Relaxed structures from a DFT study of CH3N adsorbed on Ir(111)

They can include metastable forms and reference structures, such as a clean host or a free molecule. Learned potentials proposed many of the starting structures, and made any amorphous part.

A slab (CH3Ir96N), relaxed in rev-vdW-DF2 with the first 64 atoms held:
101
Lattice="10.9144 0 0 -5.4572 9.4522 0 0 0 27.5" pbc="T T F"
Ir 1.364 0.788 6
Ir 4.093 0.788 6
Ir 6.822 0.788 6
Ir 9.55 0.788 6
Ir 0 3.151 6
Ir 2.729 3.151 6
Ir 5.457 3.151 6
Ir 8.186 3.151 6
Ir -1.364 5.514 6
Ir 1.364 5.514 6
Ir 4.093 5.514 6
Ir 6.822 5.514 6
Ir -2.729 7.877 6
Ir 0 7.877 6
Ir 2.729 7.877 6
Ir 5.457 7.877 6
Ir 0 0 8.228
Ir 2.729 0 8.228
Ir 5.457 0 8.228
Ir 8.186 0 8.228
Ir -1.364 2.363 8.228
Ir 1.364 2.363 8.228
Ir 4.093 2.363 8.228
Ir 6.822 2.363 8.228
Ir -2.729 4.726 8.228
Ir 0 4.726 8.228
Ir 2.729 4.726 8.228
Ir 5.457 4.726 8.228
Ir -4.093 7.089 8.228
Ir -1.364 7.089 8.228
Ir 1.364 7.089 8.228
Ir 4.093 7.089 8.228
Ir 0 1.575 10.456
Ir 2.729 1.575 10.456
Ir 5.457 1.575 10.456
Ir 8.186 1.575 10.456
Ir -1.364 3.938 10.456
Ir 1.364 3.938 10.456
Ir 4.093 3.938 10.456
Ir 6.822 3.938 10.456
Ir -2.729 6.301 10.456
Ir 0 6.301 10.456
Ir 2.729 6.301 10.456
Ir 5.457 6.301 10.456
Ir -4.093 8.665 10.456
Ir -1.364 8.665 10.456
Ir 1.364 8.665 10.456
Ir 4.093 8.665 10.456
Ir 1.364 0.788 12.684
Ir 4.093 0.788 12.684
Ir 6.822 0.788 12.684
Ir 9.55 0.788 12.684
Ir 0 3.151 12.684
Ir 2.729 3.151 12.684
Ir 5.457 3.151 12.684
Ir 8.186 3.151 12.684
Ir -1.364 5.514 12.684
Ir 1.364 5.514 12.684
Ir 4.093 5.514 12.684
Ir 6.822 5.514 12.684
Ir -2.729 7.877 12.684
Ir 0 7.877 12.684
Ir 2.729 7.877 12.684
Ir 5.457 7.877 12.684
Ir 5.471 0.008 14.914
Ir 8.188 0.008 14.904
Ir 1.367 2.359 14.908
Ir 4.106 2.363 14.906
Ir 6.823 2.362 14.874
Ir 9.544 2.357 14.904
Ir -0.001 4.722 14.893
Ir 2.734 4.723 14.895
Ir 5.464 4.714 14.906
Ir 8.186 4.71 14.914
Ir -4.088 7.083 14.895
Ir -1.364 7.089 14.902
Ir 1.367 7.092 14.893
Ir 4.097 7.089 14.908
Ir -5.452 9.449 14.894
Ir -2.721 9.451 14.895
Ir 0.014 1.563 17.087
Ir 2.741 1.561 17.083
Ir -1.312 3.95 17.078
Ir 1.374 3.935 17.082
Ir 4.062 3.957 17.078
Ir -2.721 6.296 17.083
Ir 0.01 6.296 17.081
Ir 2.737 6.295 17.082
Ir 5.476 6.298 17.083
Ir 1.381 8.614 17.078
Ir -4.079 8.656 17.081
Ir -1.356 8.661 17.083
Ir 4.11 8.659 17.087
Ir 8.245 1.541 17.171
Ir 5.428 1.55 17.169
Ir 6.829 3.976 17.169
N 6.843 2.351 18.372
C 6.844 2.35 19.831
H 6.846 1.311 20.195
H 5.944 2.869 20.194
H 7.743 2.871 20.194

A slab (CH3Ir96N), relaxed in rev-vdW-DF2 with the first 64 atoms held:
101
Lattice="10.9144 0 0 -5.4572 9.4522 0 0 0 27.5" pbc="T T F"
Ir 1.364 0.788 6
Ir 4.093 0.788 6
Ir 6.822 0.788 6
Ir 9.55 0.788 6
Ir 0 3.151 6
Ir 2.729 3.151 6
Ir 5.457 3.151 6
Ir 8.186 3.151 6
Ir -1.364 5.514 6
Ir 1.364 5.514 6
Ir 4.093 5.514 6
Ir 6.822 5.514 6
Ir -2.729 7.877 6
Ir 0 7.877 6
Ir 2.729 7.877 6
Ir 5.457 7.877 6
Ir 0 0 8.228
Ir 2.729 0 8.228
Ir 5.457 0 8.228
Ir 8.186 0 8.228
Ir -1.364 2.363 8.228
Ir 1.364 2.363 8.228
Ir 4.093 2.363 8.228
Ir 6.822 2.363 8.228
Ir -2.729 4.726 8.228
Ir 0 4.726 8.228
Ir 2.729 4.726 8.228
Ir 5.457 4.726 8.228
Ir -4.093 7.089 8.228
Ir -1.364 7.089 8.228
Ir 1.364 7.089 8.228
Ir 4.093 7.089 8.228
Ir 0 1.575 10.456
Ir 2.729 1.575 10.456
Ir 5.457 1.575 10.456
Ir 8.186 1.575 10.456
Ir -1.364 3.938 10.456
Ir 1.364 3.938 10.456
Ir 4.093 3.938 10.456
Ir 6.822 3.938 10.456
Ir -2.729 6.301 10.456
Ir 0 6.301 10.456
Ir 2.729 6.301 10.456
Ir 5.457 6.301 10.456
Ir -4.093 8.665 10.456
Ir -1.364 8.665 10.456
Ir 1.364 8.665 10.456
Ir 4.093 8.665 10.456
Ir 1.364 0.788 12.684
Ir 4.093 0.788 12.684
Ir 6.822 0.788 12.684
Ir 9.55 0.788 12.684
Ir 0 3.151 12.684
Ir 2.729 3.151 12.684
Ir 5.457 3.151 12.684
Ir 8.186 3.151 12.684
Ir -1.364 5.514 12.684
Ir 1.364 5.514 12.684
Ir 4.093 5.514 12.684
Ir 6.822 5.514 12.684
Ir -2.729 7.877 12.684
Ir 0 7.877 12.684
Ir 2.729 7.877 12.684
Ir 5.457 7.877 12.684
Ir 0.005 0.01 14.907
Ir 8.195 0 14.903
Ir -1.354 2.365 14.9
Ir 1.365 2.363 14.899
Ir 4.094 2.364 14.902
Ir 6.828 2.364 14.901
Ir -2.72 4.721 14.904
Ir 0.004 4.716 14.9
Ir 2.723 4.717 14.907
Ir 5.46 4.727 14.902
Ir -4.092 7.087 14.902
Ir -1.362 7.082 14.901
Ir 1.369 7.081 14.903
Ir 4.097 7.087 14.9
Ir -2.729 9.45 14.902
Ir 0.003 9.45 14.893
Ir 2.786 1.542 17.088
Ir 8.152 1.549 17.084
Ir 5.471 1.571 17.082
Ir 4.098 3.934 17.079
Ir 6.839 3.934 17.08
Ir -2.716 6.289 17.08
Ir 0.006 6.344 17.084
Ir 2.737 6.285 17.08
Ir 5.464 6.298 17.083
Ir -4.087 8.662 17.079
Ir -1.354 8.655 17.082
Ir 1.383 8.653 17.085
Ir 4.111 8.666 17.08
Ir 0.017 1.538 17.178
Ir 1.406 3.942 17.178
Ir -1.386 3.951 17.186
N 0.008 3.146 18.41
C 0.004 3.149 19.867
H -0.896 2.631 20.232
H 0.901 2.631 20.237
H 0.003 4.188 20.231
